Relaxed structures from a DFT study of these cases:
- interstitial N in RhSi (Pnma)
- a neutral Rh vacancy in RhSi (Pnma)
- N trapped at a vacancy of Rh in RhSi (Pnma)
- a neutral Si vacancy in RhSi (Pnma)
- N trapped at a vacancy of Si in RhSi (Pnma)
- N migration by the interstitial mechanism in RhSi (Pnma)

They can include metastable forms, forms that only their symmetry keeps from distorting, and reference structures, such as a clean host or a free molecule. Many lattices were held, and may come from another functional. Learned potentials proposed many of the starting structures, and made any amorphous part.

A supercell (1 N, 48 Rh and 48 Si atoms), relaxed in r2SCAN:
97
Lattice="0 9.2835 6.3852 0 -9.2835 6.3852 11.102 0 -6.3852" pbc="T T T"
Si 10.108 -0.739 -3.614
Si 10.082 2.366 -3.555
Si 6.559 0.779 -2.854
Rh 8.326 -3.952 -2.046
Rh 8.326 -0.69 -2.045
Rh 8.305 2.31 -1.905
Rh 11.093 -7.009 -1.301
Rh 5.534 -0.791 -1.294
Rh 5.533 2.283 -1.291
Rh 11.093 2.367 -1.301
Rh 11.088 5.417 -1.279
Si 9.719 -2.321 -0.712
Si 9.339 -5.406 -0.37
Si 3.796 0.752 -0.351
Si 9.339 0.764 -0.37
Si 9.315 6.963 -0.392
Si 3.794 -2.321 -0.32
Si 9.355 3.831 -0.34
N 8.252 -2.321 0.194
Si 7.272 -3.824 0.312
Si 7.272 -0.818 0.312
Si 1.748 -0.783 0.383
Si 7.287 2.288 0.354
Si 7.32 5.388 0.388
Rh 5.565 -5.385 1.31
Rh 5.565 0.743 1.31
Rh 0.025 0.835 1.284
Rh 5.562 3.844 1.296
Rh 11.094 6.963 1.302
Rh 5.527 -2.321 1.383
Rh 8.345 -8.412 1.875
Rh 8.329 -5.359 1.868
Rh 2.745 -2.321 1.932
Rh 8.329 0.718 1.868
Rh 2.798 0.778 1.898
Rh 8.345 3.769 1.875
Rh 2.79 3.871 1.901
Rh 8.345 6.963 1.867
Rh 8.37 -2.321 2.205
Si 4.531 -6.957 2.829
Si 4.531 2.315 2.829
Si 10.082 2.275 2.831
Si 4.533 5.422 2.822
Si 10.108 5.38 2.771
Si 4.514 -3.869 2.87
Si 10.089 -3.868 2.868
Si 4.514 -0.773 2.87
Si 10.09 -0.773 2.868
Si 1.041 -5.491 3.51
Si 1.041 0.849 3.51
Si 6.559 3.862 3.531
Si 6.601 6.963 3.53
Si 6.558 -5.428 3.559
Si 0.992 -2.321 3.611
Si 6.558 0.787 3.56
Si 1.032 3.897 3.557
Si 6.549 -2.321 3.693
Rh 2.769 -6.993 4.487
Rh 8.31 -3.98 4.521
Rh 2.759 -3.898 4.503
Rh 2.759 -0.744 4.502
Rh 8.31 -0.662 4.521
Rh 8.305 2.332 4.48
Rh 2.769 2.351 4.487
Rh 2.766 5.427 4.493
Rh 2.766 8.498 4.493
Rh 0.016 -4.044 5.079
Rh 5.534 -3.915 5.124
Rh 11.088 -0.775 5.106
Rh 5.534 -0.727 5.124
Rh 0.016 -0.598 5.079
Rh 5.533 2.358 5.094
Rh 5.535 5.432 5.091
Si 3.79 -5.437 6.027
Si 3.798 -2.321 6.013
Si 3.79 0.795 6.027
Si 9.355 0.811 6.046
Si 3.796 3.89 6.034
Si 1.762 -6.952 6.742
Si 1.763 2.31 6.742
Si 7.287 2.354 6.74
Si 1.773 -3.866 6.751
Si 1.773 -0.776 6.751
Si 7.32 -0.746 6.773
Si 1.748 5.424 6.768
Rh 0.009 -5.38 7.688
Rh 0.058 -2.321 7.683
Rh 5.577 -2.321 7.677
Rh 0.008 0.738 7.688
Rh 5.562 0.798 7.682
Rh 0.026 3.806 7.669
Rh 2.816 -2.321 8.297
Rh 2.79 0.77 8.286
Rh 2.798 3.864 8.283
Si 4.533 -0.78 9.207
Si 1.032 0.745 9.942
Si 1.042 -2.321 9.956

A supercell (1 N, 47 Rh and 48 Si atoms), relaxed in r2SCAN:
96
Lattice="0 9.2835 6.3852 0 -9.2835 6.3852 11.102 0 -6.3852" pbc="T T T"
Si 10.242 -0.615 -3.721
Si 10.244 2.162 -3.72
Si 6.588 0.773 -2.834
Rh 8.311 -3.889 -1.904
Rh 8.353 -0.761 -1.939
Rh 8.353 2.306 -1.937
Rh 11.08 -6.966 -1.252
Rh 11.082 -3.916 -1.296
Rh 5.537 -0.756 -1.288
Rh 5.537 2.303 -1.288
Rh 11.083 5.461 -1.296
Si 9.344 -5.448 -0.356
Si 3.8 -2.315 -0.356
Si 9.324 -2.337 -0.364
Si 3.72 0.774 -0.351
Si 9.394 0.772 -0.417
Si 9.324 3.883 -0.363
Si 9.343 6.994 -0.356
Si 7.314 -0.772 0.328
Si 7.314 2.317 0.329
Si 7.312 -3.888 0.372
Si 1.736 -0.844 0.356
Si 7.312 5.434 0.372
Rh 5.574 -5.433 1.301
Rh 5.561 -2.327 1.291
Rh 5.462 0.774 1.31
Rh 11.1 0.772 1.288
Rh 5.561 3.873 1.291
Rh 8.356 -8.509 1.893
Rh 8.358 -5.439 1.883
Rh 2.789 -2.358 1.908
Rh 8.326 -2.312 1.889
Rh 2.543 0.774 1.86
Rh 8.298 0.772 1.87
Rh 2.789 3.905 1.908
Rh 8.326 3.858 1.889
Rh 8.357 6.984 1.883
N 0.346 0.773 2.42
Si 4.536 -6.973 2.834
Si 4.548 -3.879 2.836
Si 10.065 -3.861 2.84
Si 4.511 -0.797 2.819
Si 10.06 -0.761 2.825
Si 4.51 2.344 2.819
Si 10.06 2.306 2.824
Si 4.548 5.425 2.836
Si 10.065 5.407 2.84
Si 1.028 -5.422 3.549
Si 1.004 -2.344 3.538
Si 6.545 0.773 3.546
Si 1.004 3.891 3.539
Si 6.597 -5.434 3.56
Si 6.567 -2.314 3.555
Si 6.567 3.86 3.555
Si 6.597 6.98 3.561
Si 1.062 0.773 4.016
Rh 2.756 -6.954 4.473
Rh 2.767 -3.889 4.491
Rh 8.311 -3.849 4.481
Rh 2.783 -0.83 4.482
Rh 8.31 -0.747 4.475
Rh 8.309 2.293 4.474
Rh 2.782 2.375 4.481
Rh 2.767 5.435 4.492
Rh 2.757 8.501 4.474
Rh 5.547 -3.881 5.092
Rh 5.538 -0.778 5.089
Rh 11.08 -0.772 5.134
Rh 5.537 2.324 5.089
Rh 5.547 5.426 5.093
Rh 0.012 -0.938 5.172
Rh 0.011 2.484 5.172
Si 3.799 -5.423 6.029
Si 3.815 -2.345 6.036
Si 3.787 0.773 6.005
Si 3.814 3.891 6.035
Si 9.393 0.773 6.072
Si 1.736 -6.893 6.74
Si 1.757 -3.848 6.738
Si 7.307 -0.752 6.745
Si 7.306 2.299 6.744
Si 1.757 5.394 6.739
Si 1.768 -0.798 6.772
Si 1.767 2.343 6.771
Rh 0.019 -5.354 7.678
Rh 0.008 -2.325 7.714
Rh 5.574 -2.305 7.686
Rh 5.537 0.773 7.673
Rh 0.008 3.871 7.714
Rh 0.018 6.9 7.678
Rh 2.8 -2.328 8.291
Rh 2.766 0.773 8.28
Rh 2.8 3.873 8.289
Si 4.536 -0.764 9.219
Si 1.028 -2.316 9.935
Si 1.003 0.773 9.953

A supercell (1 N, 47 Rh and 48 Si atoms), relaxed in r2SCAN:
96
Lattice="0 9.2835 6.3852 0 -9.2835 6.3852 11.102 0 -6.3852" pbc="T T T"
N 10.577 0.775 -4.104
Si 10.106 -0.841 -3.557
Si 10.106 2.389 -3.557
Si 6.563 0.773 -2.827
Rh 8.312 -3.868 -1.9
Rh 8.304 -0.785 -1.922
Rh 8.303 2.332 -1.922
Rh 11.091 -3.879 -1.295
Rh 5.527 -0.772 -1.291
Rh 5.527 2.319 -1.292
Rh 11.09 5.425 -1.295
Rh 11.069 -6.97 -1.233
Si 9.349 -5.425 -0.354
Si 9.355 -2.316 -0.368
Si 9.356 0.774 -0.389
Si 9.354 3.863 -0.368
Si 9.349 6.971 -0.354
Si 3.772 -2.299 -0.349
Si 3.77 0.773 -0.328
Si 7.307 -0.768 0.348
Si 7.306 2.316 0.347
Si 7.303 -3.861 0.357
Si 1.681 -0.737 0.428
Si 7.304 5.408 0.358
Rh 5.566 -5.418 1.294
Rh 5.558 -2.316 1.294
Rh 5.581 0.774 1.29
Rh 5.558 3.864 1.294
Rh 8.345 -8.509 1.855
Rh 8.346 -5.41 1.89
Rh 2.784 -2.316 1.909
Rh 8.334 -2.311 1.886
Rh 2.78 0.774 1.913
Rh 8.349 0.773 1.885
Rh 2.785 3.864 1.908
Rh 8.334 3.858 1.886
Rh 8.346 6.957 1.89
Si 4.526 -6.964 2.839
Si 4.528 -3.868 2.827
Si 10.079 -3.826 2.84
Si 4.537 -0.769 2.834
Si 10.078 -0.756 2.837
Si 4.537 2.317 2.834
Si 10.078 2.303 2.837
Si 4.528 5.415 2.827
Si 10.079 5.373 2.84
Si 6.566 -5.418 3.549
Si 0.972 0.774 3.499
Si 6.574 0.773 3.547
Si 6.566 6.965 3.55
Si 1.031 -5.434 3.566
Si 1.019 -2.325 3.554
Si 6.563 -2.327 3.551
Si 1.019 3.872 3.554
Si 6.563 3.874 3.552
Rh 2.748 -6.979 4.494
Rh 2.762 -3.885 4.491
Rh 8.312 -3.869 4.485
Rh 2.768 -0.769 4.485
Rh 8.304 -0.789 4.462
Rh 2.768 2.317 4.485
Rh 8.304 2.335 4.462
Rh 2.761 5.431 4.491
Rh 2.748 8.524 4.495
Rh 5.534 -3.877 5.09
Rh 0 -0.783 5.096
Rh 5.54 -0.771 5.095
Rh -0.001 2.331 5.097
Rh 5.54 2.318 5.095
Rh 5.533 5.424 5.09
Rh 11.07 -0.768 5.151
Si 3.772 -5.438 6.035
Si 3.796 -2.319 6.017
Si 3.802 0.774 6.026
Si 9.343 0.773 5.984
Si 3.796 3.866 6.017
Si 1.766 -0.767 6.739
Si 7.318 -0.782 6.739
Si 1.766 2.314 6.739
Si 7.318 2.329 6.738
Si 1.681 -6.999 6.813
Si 1.765 -3.859 6.75
Si 1.764 5.406 6.751
Rh 0.016 -5.336 7.682
Rh 0.017 -2.29 7.693
Rh 5.566 -2.318 7.679
Rh 0.018 0.773 7.679
Rh 5.574 0.773 7.69
Rh 0.016 3.836 7.693
Rh 0.015 6.884 7.682
Rh 2.792 -2.311 8.285
Rh 2.791 0.773 8.287
Rh 2.792 3.858 8.285
Si 4.526 -0.773 9.225
Si 1.031 -2.303 9.951
Si 1.007 0.773 9.959

A supercell (1 N, 47 Rh and 48 Si atoms), relaxed in r2SCAN:
96
Lattice="0 9.2835 6.3852 0 -9.2835 6.3852 11.102 0 -6.3852" pbc="T T T"
N 10.282 0.774 -4.485
Si 10.109 -0.805 -3.611
Si 10.109 2.351 -3.611
Si 6.493 0.773 -2.797
Rh 8.316 -3.894 -1.904
Rh 8.311 -0.785 -1.921
Rh 8.311 2.332 -1.921
Rh 11.085 -3.886 -1.313
Rh 5.527 -0.794 -1.282
Rh 5.527 2.34 -1.283
Rh 11.085 5.432 -1.312
Rh 11.081 -7.012 -1.221
Si 9.337 -5.464 -0.365
Si 9.347 -2.325 -0.386
Si 9.333 0.773 -0.394
Si 9.347 3.871 -0.386
Si 9.336 7.011 -0.365
Si 3.78 -2.305 -0.343
Si 3.773 0.773 -0.342
Si 7.311 -3.876 0.352
Si 7.311 -0.773 0.35
Si 1.706 -0.749 0.432
Si 7.311 2.319 0.35
Si 7.311 5.423 0.352
Rh 5.567 -5.418 1.296
Rh 5.567 -2.331 1.296
Rh 5.563 0.773 1.291
Rh 11.096 0.773 1.267
Rh 5.567 3.878 1.295
Rh 8.158 -8.508 1.902
Rh 8.344 -5.419 1.892
Rh 2.788 -2.34 1.905
Rh 8.338 -2.327 1.878
Rh 2.774 0.773 1.92
Rh 8.334 0.773 1.89
Rh 2.788 3.887 1.904
Rh 8.339 3.873 1.878
Rh 8.344 6.966 1.893
Si 4.506 -6.96 2.835
Si 4.537 -3.871 2.836
Si 10.077 -3.827 2.822
Si 4.551 -0.786 2.825
Si 10.064 -0.745 2.842
Si 4.551 2.333 2.825
Si 10.065 2.292 2.842
Si 4.536 5.418 2.836
Si 10.077 5.374 2.821
Si 1.017 -2.353 3.532
Si 1.017 3.899 3.532
Si 1.016 -5.44 3.551
Si 6.573 -5.415 3.55
Si 6.595 -2.3 3.56
Si 6.572 0.773 3.557
Si 6.595 3.847 3.56
Si 6.573 6.961 3.551
Si 1.211 0.773 3.682
Rh 2.746 -6.969 4.495
Rh 2.762 -3.906 4.492
Rh 8.316 -3.843 4.482
Rh 2.793 -0.853 4.488
Rh 8.292 -0.734 4.479
Rh 8.292 2.282 4.478
Rh 2.793 2.399 4.488
Rh 2.762 5.453 4.492
Rh 2.746 8.514 4.496
Rh 0.003 -0.766 5.008
Rh 0.003 2.312 5.008
Rh 5.541 -3.868 5.088
Rh 5.532 -0.782 5.093
Rh 5.532 2.329 5.093
Rh 5.541 5.414 5.088
Rh 11.081 -0.725 5.165
Si 3.78 -5.432 6.042
Si 3.805 -2.353 6.041
Si 3.773 0.773 5.993
Si 3.805 3.899 6.04
Si 9.823 0.774 6.499
Si 1.753 -3.855 6.74
Si 1.751 -0.777 6.726
Si 7.303 -0.756 6.725
Si 1.751 2.324 6.725
Si 7.302 2.304 6.724
Si 1.753 5.402 6.74
Si 1.706 -6.988 6.816
Rh 0.012 -5.335 7.663
Rh 0.008 -2.274 7.66
Rh 5.567 -2.319 7.682
Rh 5.484 0.773 7.688
Rh 0.009 3.82 7.659
Rh 0.012 6.882 7.663
Rh 2.785 -2.318 8.286
Rh 2.747 0.773 8.268
Rh 2.785 3.864 8.287
Si 4.506 -0.777 9.22
Si 1.015 -2.297 9.937
Si 1.009 0.773 9.934

A supercell (1 N, 48 Rh and 47 Si atoms), relaxed in r2SCAN:
96
Lattice="0 9.2835 6.3852 0 -9.2835 6.3852 11.102 0 -6.3852" pbc="T T T"
Si 10.077 -0.743 -3.564
Si 10.124 2.468 -3.501
Si 6.575 0.785 -2.835
Rh 8.319 -3.845 -1.918
Rh 8.318 -0.751 -1.904
Rh 8.312 2.334 -1.9
Rh 11.088 -7.013 -1.327
Rh 11.088 -3.817 -1.328
Rh 5.543 -0.766 -1.292
Rh 11.092 -0.775 -1.296
Rh 5.535 2.332 -1.293
Rh 11.083 5.412 -1.253
Rh 11.082 2.316 -1.249
Si 9.346 -5.416 -0.436
Si 3.811 -2.301 -0.355
Si 9.344 -2.314 -0.361
Si 3.8 0.78 -0.362
Si 9.361 0.791 -0.374
Si 9.362 6.942 -0.375
Si 9.333 3.866 -0.337
Si 7.302 -3.869 0.342
Si 7.313 -0.783 0.365
Si 1.756 -0.739 0.37
Si 7.298 2.32 0.368
Si 7.299 5.414 0.368
Rh 5.545 -5.417 1.274
Rh 5.567 -2.321 1.295
Rh 5.561 0.788 1.3
Rh 0.01 0.858 1.335
Rh 5.556 3.868 1.312
Rh 2.762 3.867 1.836
Rh 8.347 -8.483 1.887
Rh 8.342 -5.418 1.852
Rh 2.788 -2.305 1.889
Rh 8.345 -2.348 1.888
Rh 2.788 0.806 1.917
Rh 8.341 0.76 1.886
Rh 8.34 3.867 1.901
Rh 8.341 6.974 1.886
Si 4.528 -6.959 2.821
Si 4.528 -3.875 2.821
Si 4.533 -0.77 2.829
Si 10.077 -0.806 2.825
Si 10.089 2.299 2.809
Si 10.088 5.435 2.808
Si 10.12 -4.014 2.88
Si 4.498 2.332 2.853
Si 4.497 5.403 2.852
N 0.148 3.871 3.365
Si 6.567 -5.417 3.526
Si 1.025 -2.301 3.531
Si 1.006 -5.416 3.559
Si 6.575 -2.334 3.551
Si 1.019 0.803 3.577
Si 6.568 0.771 3.553
Si 6.577 3.867 3.561
Si 6.569 6.964 3.553
Rh 2.761 -6.964 4.486
Rh 2.762 -3.868 4.487
Rh 8.312 -3.884 4.486
Rh 2.763 -0.787 4.486
Rh 8.318 -0.798 4.483
Rh 8.319 2.296 4.467
Rh 2.763 8.521 4.487
Rh 2.761 2.214 4.551
Rh 2.762 5.521 4.552
Rh 5.536 -3.881 5.092
Rh 5.543 -0.783 5.093
Rh 11.093 -0.774 5.092
Rh 5.544 2.324 5.084
Rh 5.545 5.411 5.084
Si 3.796 -5.416 6.033
Si 3.801 -2.329 6.023
Si 3.811 0.751 6.029
Si 9.345 0.766 6.025
Si 3.757 3.867 5.985
Si 1.75 -6.976 6.718
Si 1.75 -3.855 6.719
Si 7.302 2.319 6.726
Si 1.757 -0.809 6.753
Si 7.314 -0.766 6.75
Si 1.754 2.336 6.766
Si 1.753 5.397 6.765
Rh 0.026 -5.415 7.511
Rh 0.01 -2.402 7.72
Rh 5.561 -2.336 7.685
Rh 0.017 0.721 7.67
Rh 5.567 0.771 7.68
Rh 0.008 3.866 7.686
Rh 0.016 7.008 7.668
Rh 2.787 -2.354 8.303
Rh 2.788 0.754 8.274
Rh 2.777 3.867 8.298
Si 4.534 -0.779 9.215
Si 1.025 0.752 9.919
Si 1.019 -2.35 9.963
